Relaxed structures: P6/mmm TaB2(10-11) on P3121 GaPO4(0001)

6 cells of TaB2(10-11) on 4 of GaPO4(0001), with [10-1-2] along [10-10]; the film is strained by +4.8% and −1.4% in the plane and −0.7% along its normal. The learned potential PET-MAD placed the film on the substrate, for up to three pairs of terminations. DFT then relaxed up to 6 Å on each side of the interface, with the rest of the substrate held and the rest of the film rigid, and the same atoms of each slab alone.

The interface (72 B, 24 Ga, 96 O, 24 P and 36 Ta atoms), relaxed in r2SCAN+rVV10:
252
Lattice="-7.2635 4.1936 0 -4.8423 -8.3872 0 0 0 48" pbc="T T F"
O -6.306 -6.288 7.083
O -3.885 -2.095 7.083
O -8.737 -1.862 7.336
O -6.316 2.332 7.336
O -4.115 -6.561 8.365
P -5.679 -6.439 8.382
O -1.693 -2.368 8.365
P -3.258 -2.245 8.382
Ga -10.066 -1.106 8.351
Ga -7.645 3.088 8.351
O -6.507 -2.677 8.451
P -7.957 -2.513 8.542
O -4.086 1.517 8.451
P -5.536 1.681 8.542
O -8.743 -3.756 9.007
O -3.636 -3.768 9.023
O -6.322 0.438 9.007
O -1.215 0.425 9.023
O -6.059 -5.517 9.567
O -8.521 -1.362 9.644
O -3.638 -1.324 9.567
O -6.099 2.831 9.644
Ga -5.096 -4.139 10.261
Ga -2.675 0.055 10.261
Ga -9.863 -4.208 10.352
Ga -7.442 -0.014 10.352
O -10.889 -2.869 11.035
O -6.072 -2.844 11.035
O -8.468 1.325 11.035
O -3.651 1.35 11.035
O -4.105 -4.752 11.74
O -1.684 -0.558 11.74
O -8.939 -4.731 11.834
O -6.518 -0.537 11.834
P -8.356 -6.086 12.223
P -3.514 -6.086 12.223
P -5.935 -1.893 12.223
P -1.093 -1.893 12.223
O -6.889 -5.89 12.615
O -9.31 -1.696 12.615
O -4.468 -1.696 12.615
O -6.889 2.497 12.615
O -4.245 -6.685 13.428
O -6.666 -2.492 13.428
O -1.823 -2.492 13.428
O -4.245 1.702 13.428
Ga -5.938 -6.489 14.061
Ga -8.359 -2.295 14.061
Ga -3.517 -2.295 14.061
Ga -5.938 1.898 14.061
O -9.036 -3.86 14.694
O -4.194 -3.86 14.694
O -6.615 0.333 14.694
O -1.773 0.333 14.694
O -5.982 -5.366 15.507
O -8.403 -1.172 15.507
O -3.561 -1.172 15.507
O -5.982 3.021 15.507
P -9.921 -4.194 15.9
P -5.078 -4.194 15.9
P -7.499 0 15.9
P -2.657 0 15.9
O -10.824 -3.021 16.292
O -5.982 -3.021 16.292
O -8.403 1.172 16.292
O -3.561 1.172 16.292
O -9.036 -4.527 17.105
O -4.194 -4.527 17.105
O -6.615 -0.333 17.105
O -1.773 -0.333 17.105
Ga -8.36 -6.092 17.738
Ga -3.517 -6.092 17.738
Ga -5.938 -1.898 17.738
Ga -1.096 -1.898 17.738
O -6.666 -5.895 18.371
O -9.087 -1.702 18.371
O -4.245 -1.702 18.371
O -6.666 2.492 18.371
O -4.468 -6.691 19.184
O -6.889 -2.497 19.184
O -2.047 -2.497 19.184
O -4.468 1.696 19.184
P -5.935 -6.495 19.577
P -8.356 -2.301 19.577
P -3.514 -2.301 19.577
P -5.935 1.892 19.577
O -8.92 -3.67 19.97
O -4.077 -3.67 19.97
O -6.498 0.524 19.97
O -1.656 0.524 19.97
O -6.089 -5.562 20.783
O -8.51 -1.369 20.783
O -3.667 -1.369 20.783
O -6.089 2.825 20.783
Ga -9.914 -4.194 21.416
Ga -5.072 -4.194 21.416
Ga -7.493 0 21.416
Ga -2.65 0 21.416
O -10.931 -2.825 22.049
O -6.089 -2.825 22.049
O -8.51 1.369 22.049
O -3.667 1.369 22.049
O -8.92 -4.718 22.862
O -4.077 -4.718 22.862
O -6.498 -0.524 22.862
O -1.656 -0.524 22.862
P -10.766 -1.887 23.232
P -8.38 -6.1 23.27
P -5.938 -1.9 23.274
P -1.128 -1.902 23.273
O -9.281 -1.72 23.531
O -6.924 -5.93 23.696
O -6.93 2.421 23.742
O -4.491 -1.695 23.763
O -4.235 -6.662 24.442
O -4.342 1.664 24.423
O -6.705 -2.503 24.455
O -1.892 -2.461 24.476
Ga -8.399 -2.241 25.028
Ga -5.88 -6.392 25.15
Ga -5.98 1.823 25.179
Ga -3.496 -2.195 25.251
O -9.105 -3.709 25.794
O -1.821 0.443 25.756
O -4.012 -3.785 25.945
O -8.669 -0.775 26.041
O -6.152 -5.032 26.331
O -6.42 0.365 26.326
O -5.963 3.065 26.576
O -3.644 -0.94 26.724
P -5.171 -4.023 26.93
P -10.176 -3.864 26.885
P -7.899 0.123 26.995
P -2.729 0.37 26.981
O -3.727 1.523 27.019
O -11.198 -2.83 27.081
O -5.91 -2.679 27.121
O -8.586 1.376 27.348
Ga -5.457 -1.066 27.882
Ga -5.072 2.146 28.145
O -9.385 -4.281 28.193
O -7.432 -0.809 28.187
O -4.652 -4.522 28.264
O -1.921 0.314 28.253
B -5.12 -0.789 29.929
B -11.313 -2.859 30.033
B -6.872 -3.545 30.058
B -9.67 -0.041 30.077
B -3.622 2.019 30.117
B -8.037 2.696 30.071
B -7.146 -5.256 30.31
Ta -4.786 -4.746 30.277
Ta -9.233 -4.022 30.342
B -9.981 -1.748 30.322
Ta -7.642 -1.229 30.338
Ta -1.568 0.791 30.288
B -8.339 1.035 30.395
B -6.752 3.836 30.423
B -5.551 -2.472 30.504
Ta -3.122 -1.989 30.453
Ta -5.988 1.552 30.463
B -3.895 0.338 30.584
B -6.164 -5.824 31.997
B -4.564 -3.04 32.014
B -8.999 -2.316 32.009
B -2.925 -0.225 32.029
B -7.392 0.449 32.047
B -5.763 3.292 32.038
Ta -4.117 -6.995 32.434
Ta -2.505 -4.217 32.442
Ta -6.953 -3.501 32.421
Ta -0.88 -1.414 32.447
Ta -5.328 -0.724 32.365
Ta -3.71 2.091 32.431
B -4.879 -4.713 32.701
B -9.304 -4.001 32.721
B -3.257 -1.916 32.735
B -7.703 -1.211 32.725
B -1.631 0.898 32.705
B -6.085 1.59 32.752
B -3.896 -5.267 34.1
B -8.331 -4.567 34.108
B -2.276 -2.479 34.106
B -6.711 -1.773 34.09
B -0.661 0.325 34.098
B -5.097 1.007 34.093
Ta -4.65 -2.965 34.449
Ta -3.039 -0.175 34.447
Ta -6.267 -5.76 34.452
Ta -9.099 -2.266 34.459
Ta -7.48 0.52 34.465
Ta -5.86 3.327 34.455
B -4.201 -6.955 34.794
B -2.587 -4.16 34.794
B -7.026 -3.461 34.794
B -0.973 -1.364 34.794
B -5.412 -0.665 34.794
B -3.797 2.131 34.794
B -6.074 -4.01 36.167
B -10.513 -3.311 36.167
B -4.46 -1.214 36.167
B -8.899 -0.515 36.167
B -2.846 1.582 36.167
B -7.285 2.281 36.167
Ta -4.013 -5.2 36.511
Ta -8.452 -4.501 36.511
Ta -2.399 -2.404 36.511
Ta -6.838 -1.706 36.511
Ta -0.785 0.391 36.511
Ta -5.224 1.09 36.511
B -6.392 -5.691 36.85
B -4.778 -2.895 36.85
B -9.216 -2.196 36.85
B -3.164 -0.099 36.85
B -7.602 0.6 36.85
B -5.988 3.395 36.85
B -5.415 -6.255 38.233
B -3.801 -3.459 38.233
B -8.239 -2.76 38.233
B -2.187 -0.663 38.233
B -6.625 0.035 38.233
B -5.011 2.831 38.233
Ta -6.173 -3.954 38.542
Ta -10.611 -3.255 38.542
Ta -4.558 -1.158 38.542
Ta -8.997 -0.459 38.542
Ta -2.944 1.637 38.542
Ta -7.383 2.336 38.542
B -4.098 -5.152 38.911
B -8.536 -4.452 38.911
B -2.483 -2.356 38.911
B -6.922 -1.657 38.911
B -0.869 0.44 38.911
B -5.308 1.139 38.911
Ta -5.512 -6.199 40.522
Ta -3.898 -3.404 40.522
Ta -8.337 -2.705 40.522
Ta -2.284 -0.608 40.522
Ta -6.723 0.091 40.522
Ta -5.109 2.887 40.522
B -7.605 -4.991 40.654
B -5.991 -2.195 40.654
B -10.429 -1.496 40.654
B -4.377 0.601 40.654
B -8.815 1.3 40.654
B -7.201 4.095 40.654
B -6.24 -3.916 40.926
B -10.679 -3.217 40.926
B -4.626 -1.12 40.926
B -9.065 -0.421 40.926
B -3.012 1.676 40.926
B -7.451 2.375 40.926

The strained slab of P6/mmm TaB2(10-11) alone (72 B and 36 Ta atoms), relaxed in r2SCAN+rVV10:
108
Lattice="-7.2635 4.1936 0 -4.8423 -8.3872 0 0 0 24" pbc="T T F"
B -4.065 -7.03 6.537
B -2.451 -4.235 6.537
B -6.89 -3.536 6.537
B -0.837 -1.439 6.537
B -5.275 -0.74 6.537
B -3.661 2.056 6.537
B -7.166 -5.24 6.86
B -5.552 -2.444 6.86
B -9.991 -1.746 6.86
B -3.938 0.351 6.86
B -8.377 1.05 6.86
B -6.762 3.846 6.86
Ta -4.814 -4.734 6.961
Ta -9.252 -4.035 6.961
Ta -3.199 -1.939 6.961
Ta -7.638 -1.24 6.961
Ta -1.585 0.857 6.961
Ta -6.024 1.556 6.961
B -6.223 -5.784 8.559
B -4.609 -2.989 8.559
B -9.048 -2.29 8.559
B -2.995 -0.193 8.559
B -7.434 0.506 8.559
B -5.82 3.302 8.559
Ta -4.152 -6.98 8.944
Ta -2.538 -4.185 8.944
Ta -6.976 -3.486 8.944
Ta -0.923 -1.389 8.944
Ta -5.362 -0.69 8.944
Ta -3.748 2.106 8.944
B -4.903 -4.683 9.249
B -9.341 -3.984 9.249
B -3.289 -1.887 9.249
B -7.727 -1.188 9.249
B -1.675 0.908 9.249
B -6.113 1.607 9.249
B -3.923 -5.249 10.616
B -8.361 -4.55 10.616
B -2.308 -2.453 10.616
B -6.747 -1.754 10.616
B -0.694 0.343 10.616
B -5.133 1.042 10.616
Ta -6.298 -5.741 10.974
Ta -4.684 -2.945 10.974
Ta -9.123 -2.246 10.974
Ta -3.07 -0.149 10.974
Ta -7.509 0.55 10.974
Ta -5.895 3.345 10.974
B -4.234 -6.933 11.314
B -2.62 -4.137 11.314
B -7.059 -3.438 11.314
B -1.006 -1.341 11.314
B -5.444 -0.643 11.314
B -3.83 2.153 11.314
B -6.107 -3.987 12.687
B -10.546 -3.288 12.687
B -4.493 -1.191 12.687
B -8.932 -0.493 12.687
B -2.879 1.604 12.687
B -7.317 2.303 12.687
Ta -4.046 -5.178 13.031
Ta -8.485 -4.479 13.031
Ta -2.432 -2.382 13.031
Ta -6.871 -1.683 13.031
Ta -0.818 0.414 13.031
Ta -5.257 1.112 13.031
B -6.425 -5.668 13.37
B -4.811 -2.873 13.37
B -9.249 -2.174 13.37
B -3.196 -0.077 13.37
B -7.635 0.622 13.37
B -6.021 3.418 13.37
B -5.448 -6.233 14.753
B -3.834 -3.437 14.753
B -8.272 -2.738 14.753
B -2.219 -0.641 14.753
B -6.658 0.058 14.753
B -5.044 2.854 14.753
Ta -6.205 -3.932 15.062
Ta -10.644 -3.233 15.062
Ta -4.591 -1.136 15.062
Ta -9.03 -0.437 15.062
Ta -2.977 1.66 15.062
Ta -7.416 2.359 15.062
B -4.13 -5.129 15.431
B -8.569 -4.43 15.431
B -2.516 -2.333 15.431
B -6.955 -1.635 15.431
B -0.902 0.462 15.431
B -5.341 1.161 15.431
Ta -5.545 -6.177 17.042
Ta -3.931 -3.381 17.042
Ta -8.37 -2.682 17.042
Ta -2.317 -0.586 17.042
Ta -6.755 0.114 17.042
Ta -5.141 2.909 17.042
B -7.638 -4.968 17.174
B -6.023 -2.173 17.174
B -10.462 -1.474 17.174
B -4.409 0.623 17.174
B -8.848 1.322 17.174
B -7.234 4.118 17.174
B -6.273 -3.893 17.446
B -10.712 -3.195 17.446
B -4.659 -1.098 17.446
B -9.098 -0.399 17.446
B -3.045 1.698 17.446
B -7.484 2.397 17.446
